Relaxed structures from a DFT study of the (115)[1-10] symmetric tilt grain boundary in C11b WSi2

They can include metastable forms and reference structures, such as a clean host or a free molecule. Learned potentials proposed many of the starting structures, and made any amorphous part.

The cleaved cell (76 Si and 38 W atoms, net moment 0.5 μB), relaxed in r2SCAN under constraints:
114
Lattice="4.5419 0 0 2.2709 13.7778 0 0 0 38.0134" pbc="T T F"
Si 4.535 5.369 6.539
Si 2.245 10.628 7.149
W 2.265 13.17 7.128
Si 1.946 8.2 7.294
W 2.271 5.619 7.562
Si 2.269 0.434 7.724
Si 2.273 2.885 7.699
W 4.539 11.586 8.23
Si 4.529 9.067 8.38
Si 4.531 6.422 8.623
W 4.542 3.764 8.752
Si 4.539 1.153 8.887
Si 2.268 12.269 9.347
Si 2.273 7.125 9.644
W 2.277 9.689 9.567
Si 2.272 4.457 9.813
W 2.269 1.861 10.067
Si 4.541 13.067 10.316
Si 4.541 10.453 10.575
W 4.541 7.843 10.792
Si 4.544 5.211 10.895
Si 4.54 2.59 11.084
W 0 0 11.397
Si 2.27 11.197 11.714
Si 2.273 8.579 11.878
W 2.272 5.96 11.981
Si 2.27 3.304 12.176
Si 2.268 0.712 12.44
W 4.536 11.906 12.812
Si 4.55 9.336 13.001
Si 4.544 6.677 13.08
W 4.542 4.068 13.208
Si 4.535 1.436 13.51
Si 2.264 12.645 13.839
W 2.281 10.042 14.132
Si 2.269 4.811 14.244
Si 2.278 7.449 14.162
W 2.268 2.224 14.484
Si 4.527 13.459 14.982
Si 4.561 10.779 15.249
Si 4.549 5.546 15.35
W 4.552 8.184 15.363
Si 4.517 2.904 15.546
W 4.489 0.34 15.901
W 2.28 6.249 16.327
Si 2.307 11.634 16.328
Si 2.285 8.796 16.408
Si 2.32 3.743 16.48
Si 2.721 0.917 17.65
Si 0.674 1.973 17.65
W 4.567 4.393 17.65
Si 4.557 6.936 17.65
Si 4.572 9.556 17.65
W 4.614 12.14 17.65
Si 2.32 3.743 18.821
Si 2.285 8.796 18.893
W 2.28 6.249 18.974
Si 2.307 11.634 18.973
W 4.489 0.34 19.399
Si 4.517 2.904 19.754
W 4.552 8.184 19.938
Si 4.549 5.546 19.951
Si 4.561 10.779 20.052
Si 4.527 13.459 20.318
W 2.268 2.224 20.817
Si 2.269 4.811 21.056
Si 2.278 7.449 21.139
W 2.281 10.042 21.169
Si 2.264 12.645 21.462
Si 4.535 1.436 21.791
W 4.542 4.068 22.093
Si 4.544 6.677 22.221
Si 4.55 9.336 22.299
W 4.536 11.906 22.488
Si 2.268 0.712 22.861
Si 2.27 3.304 23.124
W 2.272 5.96 23.319
Si 2.273 8.579 23.423
Si 2.27 11.197 23.586
W 0 0 23.904
Si 4.544 2.588 24.201
Si 4.547 5.221 24.385
W 4.543 7.843 24.504
Si 4.539 10.44 24.711
Si 4.532 13.037 24.952
W 2.272 1.861 25.236
Si 2.283 4.44 25.46
Si 2.28 7.114 25.619
W 2.274 9.688 25.764
Si 2.248 12.281 26.027
Si 4.537 1.129 26.322
W 4.557 3.759 26.576
Si 4.573 6.345 26.699
Si 4.542 8.977 26.873
W 4.51 11.534 27.056
Si 2.256 0.362 27.38
Si 2.285 2.96 27.644
W 2.289 5.617 27.766
Si 2.294 8.214 27.999
Si 2.216 10.82 28.197
W 2.24 13.356 28.363
Si 4.568 2.285 28.854
Si 4.593 4.928 28.963
W 4.593 7.491 28.974
Si 4.456 10.12 29.282
Si 4.519 12.678 29.547
W 2.282 1.41 29.666
Si 2.527 3.765 30.306
W 2.693 6.204 30.266
W 2.115 9.253 30.251
Si 2.459 11.825 30.56
Si 4.58 0.62 30.793
Si 4.284 8.929 31.39
Si 5.179 6.803 31.474
